Relaxed surfaces of AgLiHgSnS4 (I-4)

Miller indices refer to the conventional cell with roughly a = 5.8 Å, c = 10.9 Å. A slab's termination, or an adsorbate's site, needn't be the most stable one. Unless it was free, the lattice is the bulk crystal's, which may come from another functional.

A (101) slab (3 Ag, 3 Hg, 3 Li, 12 S and 3 Sn atoms), relaxed in r2SCAN with the first 10 atoms held:
24
Lattice="5.8137 0 0 -2.9068 6.3368 0 0 0 29.2457" pbc="T T F"
S 1.328 5.584 11.714
Ag 2.907 3.67 12.366
S 1.45 1.7 13.126
Li 0 6.172 13.657
S -1.328 4.247 14.304
Sn 0 2.337 14.949
S 4.364 0.482 15.486
Hg 2.907 4.838 16.24
S 1.328 2.917 16.88
Ag 2.907 1.003 17.532
S 1.093 4.406 7.712
Ag 2.835 5.894 8.186
Li 2.655 2.793 8.559
S 1.657 0.741 9.237
Sn 0.015 5.057 9.76
S 4.314 3.221 10.234
Hg -0.141 1.304 11.246
S -1.478 5.382 18.222
Li -0.002 3.602 18.875
S 4.568 1.602 19.391
Sn 2.913 5.978 20.143
S 1.393 4.231 20.729
Hg 2.511 2.042 20.837
S 1.452 0.136 21.942

A (110) slab (6 Ag, 6 Hg, 6 Li, 24 S and 6 Sn atoms), relaxed in r2SCAN:
48
Lattice="8.2218 0 0 0 11.2615 0 0 0 26.7326" pbc="T T F"
S 3.962 10.092 7.022
S 0.08 4.469 7.142
Li 2.53 8.381 7.433
Hg 1.216 2.726 8.172
S 5.954 1.533 8.942
S 6.379 7.278 9.045
Sn 4.143 11.168 9.046
Sn 8.163 5.739 9.213
S 2.089 6.924 9.195
S 2.017 1.098 9.644
Ag 4.461 5.973 9.751
Ag 7.725 0.138 9.854
S 0.029 4.232 11.136
Hg 6.189 2.634 11.232
Hg 2.313 8.431 11.243
Li 6.178 8.361 11.201
S 4.313 9.948 11.167
Li 2.008 2.791 11.434
S 4.037 4.13 11.365
S 8.218 9.666 11.516
Sn 4.09 5.535 13.326
Ag 8.191 5.595 13.317
S 6.017 6.999 13.269
S 1.964 1.337 13.369
S 2.147 6.968 13.364
Sn 0.021 11.166 13.406
Ag 4.142 11.226 13.416
S 6.315 1.369 13.463
S 4.114 4.036 15.216
Li 2.102 8.422 15.298
S 0.074 9.76 15.368
Li 6.155 2.731 15.532
Hg 1.798 2.801 15.489
Hg 6.144 8.264 15.5
S 8.02 4.317 15.565
S 4.082 9.863 15.597
Ag 4.608 5.768 16.879
Ag 7.871 0.342 16.982
S 2.094 6.729 17.088
Sn 4.17 0.108 17.52
S 2.022 1.293 17.537
S 5.954 1.648 17.688
Sn 8.189 5.538 17.686
S 6.378 7.163 17.79
Hg 2.895 8.356 18.56
Li 1.581 2.75 19.3
S 4.031 10.1 19.59
S 0.149 4.461 19.71

A (101) slab (6 Ag, 6 Hg, 6 Li, 24 S and 6 Sn atoms), relaxed in r2SCAN with the first 22 atoms held:
48
Lattice="5.8137 0 0 0 12.6736 0 0 0 29.8977" pbc="T T F"
S 1.328 5.584 11.714
S 4.235 11.921 11.714
Ag 2.907 3.67 12.366
Ag 0 10.007 12.366
S 1.45 1.7 13.126
S 4.356 8.037 13.126
Li 0 6.172 13.657
Li 2.907 12.508 13.657
S 4.486 4.247 14.304
S 1.579 10.584 14.304
Sn 0 2.337 14.949
Sn 2.907 8.673 14.949
S 4.364 0.482 15.486
S 1.457 6.819 15.486
Hg 2.907 4.838 16.24
Hg 0 11.175 16.24
S 1.328 2.917 16.88
S 4.235 9.254 16.88
Ag 2.907 1.003 17.532
Ag 0 7.34 17.532
S 4.356 5.37 18.292
S 1.45 11.707 18.292
S 1.346 4.357 7.792
S 4.099 10.582 7.796
Ag 0.006 12.118 8.2
Li 2.851 2.828 8.606
Li 5.641 8.92 8.7
S 4.537 6.86 9.024
S 1.768 0.654 9.197
Sn 0.134 4.996 9.634
Sn 2.945 11.252 9.773
S 4.403 3.213 10.381
S 1.488 9.439 10.388
Hg 2.988 7.272 10.868
Hg 5.757 1.203 10.983
Li 0.057 3.581 18.793
Li 3.028 9.933 18.838
S 4.562 1.592 19.419
S 1.7 7.904 19.445
Sn 2.926 5.879 20.14
Sn 5.802 12.275 20.111
S 4.583 10.309 20.732
Hg 2.588 2.098 20.768
S 1.322 4.221 20.796
Hg 5.75 7.551 20.972
Ag 2.85 11.535 21.717
S 1.146 0.44 22.099
S 4.013 6.562 22.182

A (112) slab (4 Ag, 4 Hg, 4 Li, 16 S and 4 Sn atoms), relaxed in r2SCAN with the first 12 atoms held:
32
Lattice="6.9717 0 0 0 8.2218 0 0 0 27.6691" pbc="T T F"
Ag 2.124 0 11.416
Li 5.61 2.055 11.416
Sn 2.124 4.111 11.416
Hg 5.61 6.166 11.416
S 5.59 1.964 13.84
S 2.098 4.197 13.829
S 5.489 6.258 13.979
S 1.99 8.136 13.977
Sn 6.672 0 14.736
Hg 3.186 2.055 14.736
Ag 6.672 4.111 14.736
Li 3.186 6.166 14.736
S 3.459 6.368 7.095
S 3.594 2.008 7.224
S 6.853 8.115 7.182
Li 1.303 6.39 8.077
Sn 4.621 8.187 8.088
Hg 1.414 1.478 8.237
Ag 3.975 4.284 8.221
S 4.544 0.075 10.523
S 1.04 6.054 10.473
S 0.915 2.167 10.644
S 4.421 4.012 10.699
S 3.195 6.131 17.158
S 6.673 8.121 17.155
S 2.911 2.255 17.274
S 6.313 3.817 17.308
Hg 0.825 5.704 17.418
Ag 4.21 0.189 17.467
Li 0.675 1.952 18.038
Sn 4.088 4.144 18.393
S 3.887 4.142 20.618

A (100) slab (4 Ag, 4 Hg, 4 Li, 16 S and 4 Sn atoms), relaxed in r2SCAN:
32
Lattice="5.8137 0 0 0 11.2615 0 0 0 26.0195" pbc="T T F"
S 1.814 1.548 7.07
S 4.426 9.965 7.119
Sn 2.949 11.156 8.412
Hg 0.041 1.731 8.555
Li 5.68 8.715 8.571
Ag 2.915 5.653 9.785
S 1.462 9.883 9.902
S 4.075 1.399 10.077
S 1.156 4.159 10.164
S 4.635 7.212 10.159
Ag 5.809 0.067 11.428
Li 2.833 2.965 11.496
Sn 0.043 5.692 11.631
Hg 2.866 8.611 11.571
S 4.316 4.332 12.909
S 1.525 1.473 12.953
S 1.382 7.104 13.067
S 4.405 9.963 13.111
Sn 2.864 0.061 14.389
Hg 0.041 2.98 14.448
Li 0.074 8.596 14.524
Ag 2.911 5.698 14.591
S 4.085 1.581 15.86
S 4.645 7.03 15.943
S 1.751 9.79 15.855
S 1.445 4.253 16.117
Ag 5.806 0.023 16.234
Li 3.04 3.084 17.449
Hg 2.866 7.362 17.465
Sn 5.772 5.525 17.608
S 4.294 4.335 18.901
S 1.092 7.178 18.95
